Relaxed surfaces of Cu2SnSb2 (P63/mmc)

Miller indices refer to the conventional cell with roughly a = 4.1 Å, c = 14.7 Å. A slab's termination, or an adsorbate's site, needn't be the most stable one. Unless it was free, the lattice is the bulk crystal's, which may come from another functional.

A (0001) slab (4 Cu, 4 Sb and 2 Sn atoms), relaxed in r2SCAN:
10
Lattice="4.0386 0 0 -2.0193 3.4976 0 0 0 26.8957" pbc="T T F"
Sb 2.019 1.166 7.23
Cu 0 0 8.42
Sn 0 2.332 9.647
Cu 0 0 11.056
Sb 2.019 1.166 12.356
Sb 0 2.332 14.539
Cu 0 0 15.839
Sn 2.019 1.166 17.248
Cu 0 0 18.476
Sb 0 2.332 19.666

A (0001) slab with S added as an adsorbate (12 Cu, 1 S, 12 Sb and 6 Sn atoms), relaxed in r2SCAN with the first 15 atoms held:
31
Lattice="0 6.9951 0 -6.0579 3.4976 0 0 0 26.8957" pbc="T T F"
Sb -2.019 1.166 5.98
Sb -4.039 4.663 5.98
Sb 0 4.663 5.98
Cu 0 0 7.17
Cu -2.019 3.498 7.17
Cu -4.039 6.995 7.17
Sn -4.039 2.332 8.397
Sn 0 2.332 8.397
Sn -2.019 5.829 8.397
Cu 0 0 9.806
Cu -2.019 3.498 9.806
Cu -4.039 6.995 9.806
Sb -2.019 1.166 11.106
Sb -4.039 4.663 11.106
Sb 0 4.663 11.106
Sb -4.028 2.383 13.284
Sb -0.01 2.377 13.302
Sb -2.015 5.839 13.265
Cu -6.03 3.487 14.56
Cu -4.066 7.003 14.553
Cu -2.017 3.549 14.667
Sn -2.005 8.122 15.759
Sn -4.068 4.657 15.932
Sn -6.039 8.144 15.955
Cu -3.97 7.026 17.133
Cu -2.026 3.307 17.195
Cu -0.045 7.004 17.171
Sb -5.881 5.818 18.443
Sb -4.207 9.328 18.534
Sb -2.054 6.556 18.803
S -2.143 4.091 19.288

A (0001) slab with S added as an adsorbate (12 Cu, 1 S, 12 Sb and 6 Sn atoms), relaxed in r2SCAN with the first 15 atoms held:
31
Lattice="0 6.9951 0 -6.0579 3.4976 0 0 0 26.8957" pbc="T T F"
Sb -2.019 1.166 5.98
Sb -4.039 4.663 5.98
Sb 0 4.663 5.98
Cu 0 0 7.17
Cu -2.019 3.498 7.17
Cu -4.039 6.995 7.17
Sn -4.039 2.332 8.397
Sn 0 2.332 8.397
Sn -2.019 5.829 8.397
Cu 0 0 9.806
Cu -2.019 3.498 9.806
Cu -4.039 6.995 9.806
Sb -2.019 1.166 11.106
Sb -4.039 4.663 11.106
Sb 0 4.663 11.106
Sb -4.024 2.34 13.287
Sb -0.014 2.34 13.287
Sb -2.019 5.813 13.287
Cu 0 0 14.557
Cu -4.039 6.995 14.557
Cu -2.019 3.498 14.654
Sn -4.073 4.683 15.864
Sn -2.019 8.122 15.864
Sn -6.024 8.181 15.864
Cu -2.019 3.498 17.125
Cu 0 0 17.199
Cu -4.039 6.995 17.199
Sb -5.827 5.696 18.605
Sb -2.019 6.096 18.605
Sb -4.27 9.193 18.605
S -2.019 3.498 19.334

A (0001) slab with S added as an adsorbate (12 Cu, 1 S, 12 Sb and 6 Sn atoms), relaxed in r2SCAN with the first 15 atoms held:
31
Lattice="0 6.9951 0 -6.0579 3.4976 0 0 0 26.8957" pbc="T T F"
Sb -2.019 1.166 5.98
Sb -4.039 4.663 5.98
Sb 0 4.663 5.98
Cu 0 0 7.17
Cu -2.019 3.498 7.17
Cu -4.039 6.995 7.17
Sn -4.039 2.332 8.397
Sn 0 2.332 8.397
Sn -2.019 5.829 8.397
Cu 0 0 9.806
Cu -2.019 3.498 9.806
Cu -4.039 6.995 9.806
Sb -2.019 1.166 11.106
Sb -4.039 4.663 11.106
Sb 0 4.663 11.106
Sb -4.04 2.333 13.289
Sb -6.056 5.83 13.289
Sb -2.019 5.828 13.289
Cu -5.97 3.447 14.607
Cu -2.019 3.599 14.607
Cu -4.127 6.944 14.607
Sn -2.019 1.166 15.635
Sn -4.039 4.663 16.063
Sn 0 4.663 16.063
Cu -0.141 0.081 17.137
Cu -2.019 3.335 17.137
Cu -3.898 7.077 17.137
Sb -3.811 2.2 18.623
Sb -0.227 2.2 18.623
Sb -2.019 6.092 18.623
S -2.019 1.166 20.206

A (0001) slab with S added as an adsorbate (12 Cu, 1 S, 12 Sb and 6 Sn atoms), relaxed in r2SCAN with the first 15 atoms held:
31
Lattice="0 6.9951 0 -6.0579 3.4976 0 0 0 26.8957" pbc="T T F"
Sb -2.019 1.166 5.98
Sb -4.039 4.663 5.98
Sb 0 4.663 5.98
Cu 0 0 7.17
Cu -2.019 3.498 7.17
Cu -4.039 6.995 7.17
Sn -4.039 2.332 8.397
Sn 0 2.332 8.397
Sn -2.019 5.829 8.397
Cu 0 0 9.806
Cu -2.019 3.498 9.806
Cu -4.039 6.995 9.806
Sb -2.019 1.166 11.106
Sb -4.039 4.663 11.106
Sb 0 4.663 11.106
Sb 0 2.332 13.242
Sb -4.039 2.332 13.332
Sb -2.019 5.829 13.332
Cu 0 0.027 14.588
Cu -1.996 3.484 14.588
Cu -4.062 6.982 14.588
Sn -4.009 4.646 15.918
Sn 0 4.697 15.918
Sn -2.049 8.144 15.918
Cu 0 0.001 17.208
Cu -2.018 3.497 17.208
Cu -4.04 6.994 17.208
Sb -4.039 2.332 18.397
Sb -2.019 5.829 18.397
Sb 0 2.332 18.467
S 0 2.332 20.713
